Relaxed point defects in Ca2LaGeS4Cl3 (Cmc21)

Each is one defect in a periodic cell, named by the atoms that it adds and removes. Nearby atoms may have rearranged, and its site needn't be the most stable one. Unless it was free, the lattice is the bulk crystal's, which may come from another functional.

La in place of one S atom (Ca12Cl18Ge6La7S23, charge +2, atomic moments summing to 0.6 μB), loosely relaxed in r2SCAN:
66
Lattice="-9.4027 0 6.3564 4.7013 -8.7051 6.3564 4.7013 8.7051 6.3564" pbc="T T T"
S -0.099 -0.654 1.236
Ca 2.013 -1.469 3.081
Ca -1.983 -1.345 3.267
Ge 0.568 2.497 3.498
S 0.052 0.509 4.384
S 2.924 -4.904 4.551
S 0.019 -2.883 4.583
La 2.008 4.731 4.605
Cl 3.835 2.523 5.426
Cl 3.101 -1.232 5.623
Cl -6.495 -1.054 5.802
Cl -2.977 -1.055 5.795
Cl -4.552 2.378 5.946
Ca -1.903 1.464 6.147
Ca 2.61 -7.261 6.39
La 4.701 -3.464 6.424
Ca 1.82 0.939 6.509
Ge 0.05 -2.88 6.81
Ge 4.63 6.017 6.792
La -0.394 5.58 6.969
S -1.756 -3.881 7.648
S 2.768 5.021 7.626
S 4.628 -5.987 7.701
S 0.029 -0.847 7.68
S 0.018 2.826 7.737
S 1.796 -3.896 7.772
S -3.006 5.18 7.841
Cl 6.272 1.313 8.602
Cl -2.837 0.902 8.731
Cl -6.29 1.014 8.745
Cl -4.723 -2.23 8.903
Cl 3.044 1.003 8.89
Cl 1.692 -7.524 9.039
Cl 4.873 -2.118 9.008
La -4.334 3.15 9.247
La -0.114 -5.332 9.543
Ca -2.044 -1.632 9.488
La 4.552 3.389 9.535
Cl -0.073 6.618 9.527
Ca 2.072 -1.526 9.575
Ge -4.739 -5.872 9.951
Ge 0.024 2.651 9.952
S 0.11 0.613 10.757
S -2.94 -4.913 10.899
S 0.065 -2.89 10.891
S -1.791 3.603 10.906
S 1.73 3.766 10.871
S -4.77 5.864 10.894
S 3.769 -4.751 11.113
Cl 6.275 -1.19 11.948
Cl -2.974 -1.184 12.076
Cl 2.984 -0.985 12.095
Cl 4.702 2.122 12.109
Ca -1.817 1.299 12.61
La -0.026 5.401 12.618
Ca -2.694 -7.225 12.667
Ca 2.027 1.525 12.69
Ge -0.183 -2.673 13.169
S -0.002 -0.55 13.93
S -3.097 4.897 14.041
S -0.021 2.919 14.086
S -1.789 -3.916 14.521
Cl 3.004 1.104 15.233
Ca -1.96 -0.922 15.753
Ca 1.849 -1.221 15.99
S -0.073 0.758 17.139

La in place of one S atom (Ca12Cl18Ge6La7S23, charge +4, atomic moments summing to 0.7 μB), loosely relaxed in r2SCAN:
66
Lattice="-9.4027 0 6.3564 4.7013 -8.7051 6.3564 4.7013 8.7051 6.3564" pbc="T T T"
S -0.143 -0.916 1.493
La -0.295 1.055 3.513
S 2.946 -4.928 4.502
S 0.1 -2.714 4.562
S 1.642 3.338 4.632
Cl -2.237 -0.232 5.233
Cl 2.981 -0.985 5.52
Cl -6.235 -1.093 5.867
La -0.01 5.3 6.499
Ge 0.108 -2.616 6.798
Ca 2.248 1.376 6.828
Ca -2.374 2.047 6.788
Ge 4.651 5.752 6.864
S 0.162 -0.543 7.58
S 4.667 -5.826 7.671
S 1.805 -3.706 7.727
S -1.726 -3.517 7.677
S 2.931 4.621 7.699
S -3 4.742 7.792
S 0.052 2.812 7.867
Cl 1.772 -7.639 8.712
Cl 4.68 -1.865 8.753
Cl -6.776 0.926 8.96
Cl -3.313 1.015 9.015
Cl 6.436 1.11 9.004
Cl -0.145 6.511 9.044
Cl -4.533 -2.292 9.09
Cl 3.08 1.086 9.322
La -0.069 -5.319 9.357
Ca -7.139 -1.817 9.369
Ge 4.836 -4.515 9.534
Ca -1.876 -1.304 9.548
Ca 1.964 -1.452 9.612
Ca 2.434 6.578 9.595
La -4.851 3.317 9.713
La 4.781 3.324 9.718
Ge -4.675 -5.998 9.996
Ge -0.013 2.778 10.098
S 3.029 -5.053 10.8
S -2.937 -4.933 10.86
S -0.011 0.705 10.868
S -0.022 -2.925 10.964
S -1.784 3.759 10.989
S 1.736 3.881 10.982
S -4.743 5.856 11.023
Cl -0.063 -6.485 11.997
Cl 6.389 -1.242 12.047
Cl 3.034 -1.25 12.108
Cl -2.958 -1.09 12.069
Cl -4.694 2.094 12.269
Cl 4.643 2.275 12.379
La -4.701 -3.255 12.493
Ca 7.251 1.388 12.492
Ca -2.596 -7.192 12.611
Ca 2.03 1.253 12.738
Ca -2.027 1.41 12.76
La -0.05 5.224 12.844
Ge -0.015 -2.872 13.189
S 0.068 -0.818 14.016
S 0.055 2.731 14.136
S -2.964 4.741 14.059
S -1.798 -3.847 14.152
Cl 3.054 1.027 15.285
Ca -1.966 -1.395 15.851
Ca 1.981 -1.421 16.025
S 0.027 0.663 17.243

La in place of one S atom (Ca12Cl18Ge6La7S23, charge -2, atomic moments summing to 0.5 μB), loosely relaxed in r2SCAN:
66
Lattice="-9.4027 0 6.3564 4.7013 -8.7051 6.3564 4.7013 8.7051 6.3564" pbc="T T T"
S 0.135 -0.661 1.268
Ca -2.029 -1.428 3.085
Ca 2.111 -1.404 3.224
Ge 0.186 2.654 3.645
S -0.018 0.465 4.284
S 3.022 -4.882 4.64
S 0.032 -2.8 4.587
La 2.059 4.651 5.146
Cl -6.366 -1.128 5.621
Cl -3.053 -1.131 5.576
Cl 4.01 2.375 5.724
Cl 3.13 -1.201 5.777
Cl -4.716 2.16 5.864
Ca -1.944 1.341 6.17
Ca 2.69 -7.319 6.286
Ca 1.713 1.045 6.328
La 4.757 -3.503 6.666
S 0.178 3.206 6.701
Ge 0.035 -2.765 6.799
Ge 4.932 5.992 6.904
S -0.073 -0.681 7.593
S 4.658 -6.06 7.673
S 1.811 -3.72 7.698
S -1.697 -3.728 7.79
S 3.135 5.017 7.839
S -3.238 4.949 7.854
Cl 1.512 -7.829 8.647
Cl -0.158 6.439 8.637
Cl 2.958 1.308 8.745
Cl -2.829 1.004 8.766
Cl 6.304 1.131 8.81
Cl -6.294 1.09 8.912
Cl -4.581 -2.098 8.966
Cl 4.545 -2.317 9.365
Ca 1.97 -1.097 9.444
La 0.089 -5.361 9.503
La -4.396 3.23 9.584
Ca -1.807 -1.487 9.69
La 4.711 3.417 9.658
Ge -0.088 2.785 9.77
Ge -4.613 -5.861 10.085
S 2.723 -5.419 10.522
S 0.522 -2.872 10.813
S 0.073 0.645 10.836
S -2.864 -4.853 11.042
S 1.735 3.849 10.985
S -4.626 5.85 11.045
S -1.872 3.613 11.218
Cl 3.215 -0.55 11.85
Cl 6.456 -1.158 11.991
La 3.295 -3.301 12.247
Cl -3.022 -1.109 12.153
Cl 4.764 2.341 12.26
Ca -2.644 -7.327 12.738
Ca 1.978 1.634 12.69
La 0 5.306 12.7
Ca -1.711 1.261 12.775
Ge -0.488 -2.868 13.107
S 0.048 -0.704 13.97
S 0.038 2.914 14.233
S -2.812 4.946 14.262
S -2.026 -3.934 15.079
Cl 2.956 1.169 15.243
Ca 2.057 -1.408 15.788
Ca -1.777 -1.16 15.896
S 0.06 0.746 17.17

La in place of one S atom (Ca12Cl18Ge6La7S23, charge -4, atomic moments summing to 0.5 μB), loosely relaxed in r2SCAN:
66
Lattice="-9.4027 0 6.3564 4.7013 -8.7051 6.3564 4.7013 8.7051 6.3564" pbc="T T T"
S 0.001 -0.808 1.273
Ca -1.997 -1.492 3.2
Ca 1.944 -1.389 3.202
Ge 0.294 2.671 3.688
S -0.003 0.459 4.374
S -0.006 -2.81 4.73
S 2.902 -5.063 4.805
La 2.658 4.46 5.271
Cl 3.133 -1.337 5.689
Cl -3.083 -1.019 5.695
Cl -4.782 2.224 5.932
Ca -1.796 1.48 6.241
Ca 1.912 0.946 6.302
S 0.476 3.126 6.702
La 4.673 -3.609 6.785
Ge -0.039 -2.713 6.922
Ge 4.893 5.733 6.868
S -2.639 4.891 7.539
S 4.503 -6.195 7.735
S -0.079 -0.608 7.661
S 1.709 -3.681 7.844
S -1.762 -3.661 7.942
S 3.068 4.832 8.139
La -4.694 3.482 8.731
Cl 0.092 6.498 8.663
Cl 1.532 -7.822 8.825
Cl -6.389 1.036 8.753
Cl 6.29 1.122 8.776
Cl -2.868 1.208 8.781
Cl 2.956 1.298 8.79
Cl -4.614 -2 9.072
Cl 4.307 -1.939 9.191
La 0.079 -5.357 9.558
Ca -1.957 -1.302 9.723
Ca 1.785 -0.996 9.651
La 4.745 3.405 9.792
Ge -0.058 3.022 9.861
Ge -4.756 -5.98 10.164
S -4.626 5.771 10.171
S 2.777 -5.262 10.609
S 0.155 -2.801 10.877
S -0.04 0.805 10.854
S -2.996 -4.992 11.112
S 1.752 3.868 11.217
S -1.795 3.86 11.263
Cl -5.077 2.125 11.7
Cl 6.465 -1.443 11.826
Cl -1.748 7.516 11.934
Cl 3.112 -0.606 12.013
La 4.021 -3.251 12.089
Cl -2.944 -1.179 12.33
Cl 4.724 2.243 12.44
Ca -2.89 -7.505 12.689
Ca 7.346 1.123 12.722
Ca -1.906 1.49 12.691
Ca 1.884 1.606 12.813
La -0.022 5.342 12.852
Ge -0.039 -2.836 13.173
S 0.205 -0.652 13.851
S -0.04 2.886 14.311
S -2.798 4.913 14.515
S -2.627 -3.945 15.029
Cl 2.949 1.155 15.358
Ca -1.867 -1.321 15.536
Ca 2.194 -1.564 15.651
S -0.097 0.594 17.113

La in place of one Ge atom (Ca12Cl18Ge5La7S24, charge -1), loosely relaxed in r2SCAN:
66
Lattice="-9.4027 0 6.3564 4.7013 -8.7051 6.3564 4.7013 8.7051 6.3564" pbc="T T T"
S -0.017 -0.61 1.252
Ca 1.889 -1.338 3.233
Ca -1.917 -1.333 3.303
La -0.009 2.734 3.299
S 2.909 -4.93 4.33
S 0.016 -2.949 4.636
S -0.04 0.443 4.687
S 1.935 3.843 4.864
Cl -6.371 -1.108 5.675
Cl 3.017 -1.059 5.702
Cl -3.019 -1.107 5.823
Cl -4.708 2.081 5.809
Ca 1.962 1.381 6.44
Ca -2.025 1.451 6.442
La 0.029 5.311 6.462
Ge 4.686 6.02 6.848
Ge 0.022 -2.782 6.856
S 4.688 -5.864 7.018
S 1.792 -3.811 7.745
S -1.719 -3.791 7.79
S 0.052 -0.76 7.767
S -0.009 2.818 7.854
S -3.009 4.926 7.921
S 2.973 5.047 7.887
Cl 1.916 -7.447 8.818
Cl -6.626 1.256 8.848
Cl 4.711 -2.388 8.924
Cl 6.38 1.008 8.887
Cl -4.757 -2.108 9.037
Cl 3.024 1.021 8.963
Cl -3.14 1.112 8.956
Cl 0.054 6.612 9.061
Ca -2.035 -1.42 9.512
La 4.725 3.336 9.489
La 0.088 -5.299 9.632
Ca 2.068 -1.556 9.594
La -4.817 3.411 9.748
Ge -4.68 -5.963 9.893
Ge -0.014 2.748 10.068
S -2.902 -4.893 10.715
S -0.01 0.68 10.843
S -0.068 -2.813 10.995
S -1.766 3.769 10.991
S 1.745 3.774 10.961
S -4.651 5.956 10.981
S 2.79 -4.803 11.208
Cl -3.012 -1.076 12.045
Cl 6.368 -1.13 11.992
Cl 3.022 -1.124 12.122
Cl 4.703 2.143 12.108
Ca 7.35 1.387 12.436
Cl -4.681 2.15 12.357
Ca -2.651 -7.293 12.479
La -4.714 -3.338 12.471
Ca -2.001 1.386 12.709
Ca 2.052 1.406 12.67
La -0.014 5.355 12.757
Ge 0.001 -2.798 13.225
S -0.021 -0.725 13.989
S 0.024 2.804 14.034
S -1.776 -3.82 14.105
S -2.955 5.02 14.124
Cl 3.151 1.099 15.186
Ca -2.035 -1.517 15.842
Ca 2.034 -1.38 15.841
S 0.039 0.659 17.002

Ge in place of one Cl atom (Ca12Cl17Ge7La6S24, charge +1), loosely relaxed in r2SCAN:
66
Lattice="-9.4027 0 6.3564 4.7013 -8.7051 6.3564 4.7013 8.7051 6.3564" pbc="T T T"
S 0.033 -0.732 1.265
Ca -1.995 -1.44 3.134
Ca 2.049 -1.448 3.142
Ge 0.023 2.537 3.447
S 1.598 3.934 4.277
S 0.02 0.621 4.489
S 2.949 -4.941 4.586
S 0.026 -2.828 4.601
Cl -6.364 -1.131 5.689
Cl -3.009 -1.124 5.675
Cl 3.028 -1.124 5.698
Cl -4.579 2.241 5.796
Ca 2.671 -7.311 6.305
Ca -1.991 1.3 6.425
Ca 1.995 1.299 6.43
La -0.019 5.443 6.427
La 4.707 -3.412 6.462
Ge 0.012 -2.717 6.82
Ge 4.713 5.915 6.827
S 4.749 -6.042 7.605
S -0.057 -0.645 7.628
S -1.73 -3.754 7.748
S -0.003 2.844 7.72
S 2.943 4.907 7.733
S -2.951 4.967 7.714
S 1.794 -3.615 7.827
Cl 1.745 -7.57 8.898
Cl 3.062 1.035 8.91
Cl -6.402 1.137 8.854
Cl -3.041 1.096 8.912
Cl 6.331 1.059 8.857
Cl -4.708 -2.171 8.965
Cl 0.017 6.606 9.04
La 0.014 -5.321 9.499
La -4.692 3.395 9.499
Ca -2.082 -1.44 9.555
La 4.703 3.372 9.594
Ge 4.667 -3.209 9.679
Ca 1.798 -1.237 9.68
Ge -4.695 -5.931 9.998
Ge -0.012 2.777 9.957
S 3.093 -4.818 10.616
S -0.033 0.73 10.82
S -2.937 -4.922 10.927
S -1.762 3.793 10.89
S 1.751 3.773 10.896
S -0.044 -2.845 10.967
S -4.675 5.849 10.952
Cl -3.049 -1.077 12.093
Cl 6.421 -1.072 12.072
Cl 2.996 -0.996 12.123
Cl -4.826 2.201 12.109
Cl 4.709 2.238 12.242
Ca -2.585 -7.324 12.603
Ca -2.085 1.473 12.677
Ca 2.005 1.483 12.74
La 0.01 5.326 12.724
Ge -0.01 -2.685 13.184
S 0.045 -0.618 13.957
S -0.029 2.845 14.132
S -2.947 4.876 14.105
S -1.775 -3.627 14.173
Cl 3.042 1.133 15.267
Ca 2.048 -1.406 15.854
Ca -1.801 -1.24 15.961
S 0.028 0.696 17.144

Ge in place of one Cl atom (Ca12Cl17Ge7La6S24, charge +3), loosely relaxed in r2SCAN:
66
Lattice="-9.4027 0 6.3564 4.7013 -8.7051 6.3564 4.7013 8.7051 6.3564" pbc="T T T"
S -0.065 -0.651 1.278
Ca 2.013 -1.373 3.058
Ca -2.022 -1.445 3.198
Ge 0.006 2.54 3.683
S 1.624 4.009 4.35
S 2.92 -5.058 4.527
S 0.044 -2.803 4.575
S -0.006 0.627 4.601
Cl 2.991 -1.034 5.624
Cl -3.039 -1.123 5.728
Cl -6.378 -1.083 5.828
Cl -4.578 2.256 5.761
Ca 2.665 -7.381 6.315
Ca -2.072 1.284 6.522
Ca 2.024 1.331 6.527
La 0.016 5.434 6.635
Ge -0.011 -2.701 6.788
Ge 4.676 5.975 6.834
S -0.083 -0.627 7.594
S -1.75 -3.722 7.735
S 1.793 -3.612 7.749
S -2.883 4.941 7.719
S 2.912 4.95 7.747
S 4.725 -5.714 7.826
S -0.02 2.826 7.758
Cl 6.337 1.055 8.829
Cl 1.803 -7.535 8.927
Cl -6.459 1.208 8.893
Cl 3.066 1.009 8.973
Cl -3.106 1.054 8.986
Cl 0.014 6.621 9.132
Ge 4.754 -3.598 9.226
Cl -4.715 -2.286 9.198
La -0.014 -5.334 9.432
La -4.644 3.421 9.531
Ca -2.042 -1.42 9.571
Ca 1.724 -1.267 9.592
La 4.686 3.361 9.597
Ge -4.69 -6.016 9.939
Ge -0.009 2.77 10.006
S 3.114 -4.669 10.679
S -0.055 0.707 10.818
S -2.934 -4.966 10.857
S -1.758 3.816 10.907
S 1.752 3.765 10.929
S -0.047 -2.885 10.956
S -4.691 5.873 10.971
Cl 3.084 -1.159 11.922
Cl 6.361 -1.163 11.885
Cl -3.022 -1.06 12.119
Cl -4.847 2.249 12.155
La -4.758 -3.287 12.275
Cl 4.729 2.213 12.264
Ca -2.555 -7.226 12.643
Ca 2.039 1.375 12.683
Ca -2.111 1.518 12.657
La 0 5.325 12.767
Ge 0.063 -2.722 13.17
S 0.167 -0.65 13.918
S -1.714 -3.669 14.14
S 0.002 2.789 14.092
S -2.989 4.944 14.131
Cl 3.071 1.083 15.232
Ca -1.724 -1.221 15.844
Ca 2.062 -1.408 15.958
S 0.061 0.667 17.188

Ge in place of one Cl atom (Ca12Cl17Ge7La6S24, charge +5), loosely relaxed in r2SCAN:
66
Lattice="-9.4027 0 6.3564 4.7013 -8.7051 6.3564 4.7013 8.7051 6.3564" pbc="T T T"
S -0.026 -0.621 1.284
Ca 2.001 -1.335 3.124
Ca -1.984 -1.438 3.219
Ge 0.048 2.562 3.732
S 1.643 4.083 4.333
S 2.965 -5.156 4.486
S 0.047 -2.82 4.599
S 0.03 0.652 4.661
Cl 2.963 -1.082 5.723
Cl -3.01 -1.162 5.77
Cl -6.317 -1.057 5.945
Cl -4.585 2.32 5.876
Ca 2.746 -7.371 6.368
Ca -2.097 1.229 6.554
Ca 2.042 1.298 6.598
La 0.041 5.459 6.658
Ge -0.011 -2.752 6.812
Ge 4.684 5.995 6.849
S -1.762 -3.801 7.716
S 1.78 -3.73 7.725
S -0.075 -0.673 7.66
S 2.93 4.964 7.776
S 4.74 -5.692 7.867
S -0.06 2.768 7.873
Cl 6.283 0.993 8.773
Cl -6.46 1.243 8.914
Cl 1.827 -7.576 8.971
Cl 2.989 1.049 9.1
Cl -3.067 1.103 9.07
Ge 4.674 -3.585 9.241
Cl -4.762 -2.32 9.244
Cl 0.048 6.524 9.224
La -0.039 -5.462 9.42
La -4.71 3.477 9.444
Ca -2.105 -1.499 9.507
Ca 1.854 -1.427 9.501
La 4.759 3.366 9.581
Ca -2.535 7.287 9.795
Ge -4.659 -6.082 9.854
Ge -0.016 3.005 10.053
S 3.125 -4.684 10.745
S -2.916 -5.06 10.827
S -0.053 -2.977 10.793
S -1.805 3.853 10.944
S 1.772 3.784 10.982
S -4.675 5.881 10.98
S -0.07 0.367 11.062
Cl 3.15 -1.169 11.852
Cl 6.385 -1.126 12.007
Cl -3.116 -1.048 12.01
Cl -4.935 2.33 12.105
La -4.753 -3.332 12.24
Cl 4.836 2.239 12.261
Ca 2.253 1.464 12.606
Ca -2.316 1.561 12.613
Ca -2.599 -7.26 12.673
Ge 0.008 -2.647 12.942
La 0.007 5.345 12.878
S 0.011 -0.292 13.079
S 0.003 2.75 14.01
S -1.726 -3.408 14.097
S 1.736 -3.419 14.097
S -2.972 4.961 14.132
Cl 3.079 0.948 15.134
Ca -1.828 -1.222 15.965
S 0.093 0.555 17.018

Ge in place of one Cl atom (Ca12Cl17Ge7La6S24, charge -1), relaxed in r2SCAN:
66
Lattice="-9.4027 0 6.3564 4.7013 -8.7051 6.3564 4.7013 8.7051 6.3564" pbc="T T T"
S 0.07 -0.665 1.257
Ca -2.018 -1.333 3.077
Ca 2.016 -1.401 3.168
Ge 0.17 2.693 3.559
S -0.056 -2.807 4.542
S -0.032 0.667 4.47
S 2.946 -4.874 4.569
S 1.944 3.553 4.611
Cl -6.382 -1.089 5.589
Cl -3.042 -1.096 5.626
Cl 2.987 -1.081 5.693
Cl -4.542 2.23 5.746
La 0.138 5.507 6.209
Ca 2.719 -7.135 6.346
Ca -1.966 1.292 6.44
Ca 1.994 1.364 6.385
La 4.662 -3.314 6.565
Ge -0.078 -2.741 6.766
Ge 4.739 5.984 6.811
S -0.09 -0.692 7.638
S 4.853 -5.932 7.684
S -1.841 -3.743 7.699
S 1.645 -3.73 7.728
S -0.025 2.889 7.699
S -2.985 4.925 7.735
S 2.982 4.974 7.734
Cl -6.33 1.068 8.759
Cl 1.745 -7.443 8.912
Cl -4.728 -2.117 8.921
Cl 6.332 1.026 8.903
Cl -3.019 1.09 8.926
Cl 3.017 1.118 8.903
Cl 0.025 6.611 8.947
La -0.067 -5.27 9.493
Ge 4.466 -2.661 9.549
La 4.714 3.373 9.539
Ca -2.086 -1.467 9.563
La -4.731 3.362 9.593
Ca 1.895 -1.294 9.671
Ge -0.029 2.789 9.928
Ge -4.692 -5.885 10.014
S 3.289 -4.493 10.475
S -0.021 0.741 10.801
S -2.924 -4.868 10.906
S -1.77 3.778 10.906
S 1.72 3.803 10.873
S -4.666 5.9 10.944
S -0.035 -2.833 10.983
Cl -3.055 -1.087 12.086
Cl 6.472 -0.913 12.191
Cl -4.658 2.154 12.245
Cl 4.681 2.233 12.175
Cl 2.917 -0.966 12.311
Ca -2.591 -7.258 12.573
Ca -2.008 1.395 12.729
Ca 1.985 1.528 12.71
La -0.03 5.362 12.689
Ge -0.045 -2.75 13.219
S -0.091 -0.681 14.023
S -0.042 2.877 14.134
S -2.925 4.951 14.1
S -1.786 -3.754 14.158
Cl 3.009 1.156 15.245
Ca 2.04 -1.421 15.745
Ca -2.07 -1.476 15.991
S 0.003 0.753 17.156

Ge in place of one Cl atom (Ca12Cl17Ge7La6S24, charge -3), loosely relaxed in r2SCAN:
66
Lattice="-9.4027 0 6.3564 4.7013 -8.7051 6.3564 4.7013 8.7051 6.3564" pbc="T T T"
S -0.016 -0.667 1.147
Ca -2.051 -1.431 3.026
Ca 1.915 -1.385 3.12
Ge 0.052 2.674 3.607
S -0.111 -2.771 4.407
S 0.036 0.568 4.382
S 2.892 -4.866 4.618
S 1.829 3.535 4.645
Cl -6.407 -1.079 5.569
Cl -3.07 -1.107 5.594
Cl 3.01 -1.121 5.601
Cl -4.661 2.212 5.756
La -0.122 5.399 6.14
Ca 2.744 -7.28 6.264
Ca -1.887 1.2 6.433
Ca 1.939 1.263 6.381
La 4.719 -3.32 6.609
Ge 4.677 5.978 6.712
Ge 0.238 -2.939 6.806
S 2.937 4.942 7.614
S 4.768 -6 7.738
S -0.029 -0.753 7.662
S -0.013 2.878 7.748
S -1.805 -3.844 7.762
S -3.005 4.97 7.754
S 2.511 -3.44 8.418
Cl 1.686 -7.607 8.746
Cl -6.332 1.073 8.741
Cl -4.769 -2.081 8.909
Cl -2.987 1.072 8.947
Cl 6.352 1.134 8.864
Cl 3.03 1.249 8.88
Cl -0.033 6.592 8.885
Ca -2.059 -1.595 9.444
La 0.287 -5.179 9.485
Ge 4.408 -2.608 9.494
La 4.724 3.505 9.499
La -4.738 3.347 9.567
Ca 1.908 -1.074 9.774
Ge -4.723 -5.817 10.047
Ge 0.011 2.847 9.961
S -4.732 5.925 10.843
S 0.085 0.854 10.924
S -1.763 3.808 10.915
S 1.741 3.931 10.867
S -2.973 -4.831 10.97
S 0.011 -2.787 10.981
S 2.951 -5.293 11.073
Cl -3.008 -1.073 11.984
Cl 6.354 -1.031 12.01
Cl -4.682 2.124 12.163
Cl 4.763 2.293 12.159
Cl 2.903 -0.823 12.404
Ca -2.626 -7.234 12.568
Ca -2.016 1.413 12.69
La -0.011 5.377 12.726
Ca 2.105 1.798 12.819
Ge -0.08 -2.737 13.207
S -0.162 -0.681 14.031
S -2.946 4.984 13.99
S -1.811 -3.788 14.142
S -0.1 2.906 14.159
Cl 3.058 1.266 15.325
Ca 2.008 -1.312 15.721
Ca -2.224 -1.468 15.806
S 0.014 0.781 17.101

Ge in place of one Cl atom (Ca12Cl17Ge7La6S24, charge +2, atomic moments summing to 0.5 μB), relaxed in r2SCAN:
66
Lattice="-9.4027 0 6.3564 4.7013 -8.7051 6.3564 4.7013 8.7051 6.3564" pbc="T T T"
S -0.005 -0.702 1.266
Ca 2.04 -1.426 3.112
Ca -1.994 -1.424 3.17
Ge 0.018 2.571 3.493
S 1.625 3.96 4.319
S 0.005 0.666 4.512
S 2.954 -4.98 4.567
S 0.034 -2.82 4.587
Cl -6.375 -1.111 5.742
Cl -3.023 -1.12 5.695
Cl 3.017 -1.123 5.68
Cl -4.588 2.254 5.791
Ca 2.684 -7.346 6.322
Ca -2.029 1.295 6.455
Ca 2.007 1.293 6.453
La 0.017 5.433 6.574
Ge 0.004 -2.719 6.803
Ge 4.697 5.938 6.829
S -0.081 -0.641 7.595
S 4.732 -5.951 7.652
S -1.74 -3.751 7.728
S -0.008 2.83 7.736
S 2.924 4.932 7.746
S -2.928 4.968 7.716
S 1.789 -3.621 7.805
Cl 6.336 1.063 8.848
Cl 1.76 -7.542 8.921
Cl 3.057 1.018 8.925
Cl -3.063 1.081 8.938
Cl -6.423 1.166 8.885
Cl -4.716 -2.218 9.025
Cl 0.017 6.618 9.099
La -0.021 -5.328 9.478
Ca -2.088 -1.445 9.545
La -4.664 3.402 9.508
Ca 1.73 -1.244 9.624
La 4.688 3.361 9.596
Ge 4.732 -3.25 9.659
Ge -4.69 -5.965 9.968
Ge -0.011 2.769 9.979
S 3.115 -4.729 10.666
S -0.05 0.715 10.815
S -2.933 -4.94 10.894
S -1.764 3.798 10.89
S 1.75 3.762 10.91
S -0.06 -2.863 10.956
S -4.682 5.854 10.958
Cl 3.044 -1.096 12.003
Cl 6.403 -1.115 11.995
Cl -3.045 -1.077 12.097
Cl -4.836 2.218 12.127
Cl 4.723 2.209 12.24
Ca -2.589 -7.298 12.637
La -4.695 -3.39 12.627
Ca 2.024 1.422 12.701
Ca -2.092 1.488 12.67
La -0.003 5.331 12.732
Ge 0.013 -2.693 13.168
S 0.102 -0.624 13.927
S -0.009 2.823 14.11
S -2.973 4.896 14.117
S -1.759 -3.631 14.159
Cl 3.052 1.104 15.236
Ca 2.044 -1.402 15.904
Ca -1.741 -1.207 15.91
S 0.048 0.683 17.156

Ge in place of one Cl atom (Ca12Cl17Ge7La6S24, charge -2, atomic moments summing to 0.5 μB), loosely relaxed in r2SCAN:
66
Lattice="-9.4027 0 6.3564 4.7013 -8.7051 6.3564 4.7013 8.7051 6.3564" pbc="T T T"
S -0.02 -0.673 1.162
Ca -2.049 -1.438 3.049
Ca 1.927 -1.398 3.125
Ge 0.02 2.627 3.618
S -0.101 -2.787 4.424
S 0.033 0.552 4.395
S 2.915 -4.872 4.623
S 1.766 3.617 4.589
Cl -6.41 -1.079 5.591
Cl -3.065 -1.103 5.61
Cl 3.02 -1.103 5.608
Cl -4.672 2.207 5.742
La -0.129 5.398 6.198
Ca 2.752 -7.303 6.263
Ca -1.902 1.219 6.432
Ca 1.946 1.299 6.371
La 4.737 -3.312 6.544
Ge 4.671 5.972 6.723
Ge 0.228 -2.938 6.801
S 2.923 4.943 7.623
S 4.757 -5.974 7.749
S -0.036 -0.752 7.657
S -2.986 4.967 7.746
S -1.807 -3.841 7.761
S -0.012 2.878 7.758
S 2.536 -3.348 8.376
Cl 1.699 -7.592 8.758
Cl -6.353 1.087 8.769
Cl -4.77 -2.1 8.93
Cl -2.994 1.085 8.942
Cl 6.347 1.109 8.868
Cl 3.034 1.209 8.876
Cl -0.032 6.592 8.893
Ca -2.073 -1.575 9.429
La 0.221 -5.214 9.481
Ge 4.44 -2.626 9.486
La 4.715 3.491 9.508
La -4.729 3.346 9.557
Ca 1.847 -1.059 9.795
Ge -4.719 -5.843 10.031
Ge 0.006 2.845 9.973
S 0.071 0.852 10.933
S -1.765 3.814 10.917
S 1.744 3.929 10.859
S -4.717 5.908 10.852
S -2.969 -4.847 10.955
S -0.009 -2.796 10.974
S 2.943 -5.257 11.056
Cl -3.006 -1.072 11.99
Cl 6.354 -1.043 12.003
Cl -4.711 2.146 12.159
Cl 4.78 2.302 12.174
Cl 2.931 -0.837 12.366
Ca -2.634 -7.244 12.588
Ca -2.036 1.43 12.689
La -0.012 5.384 12.726
Ca 2.115 1.795 12.804
Ge -0.056 -2.739 13.199
S -0.121 -0.68 14.002
S -2.959 4.975 14.006
S -1.781 -3.792 14.124
S -0.099 2.898 14.153
Cl 3.062 1.249 15.309
Ca 2.013 -1.319 15.746
Ca -2.118 -1.447 15.821
S 0.02 0.759 17.096
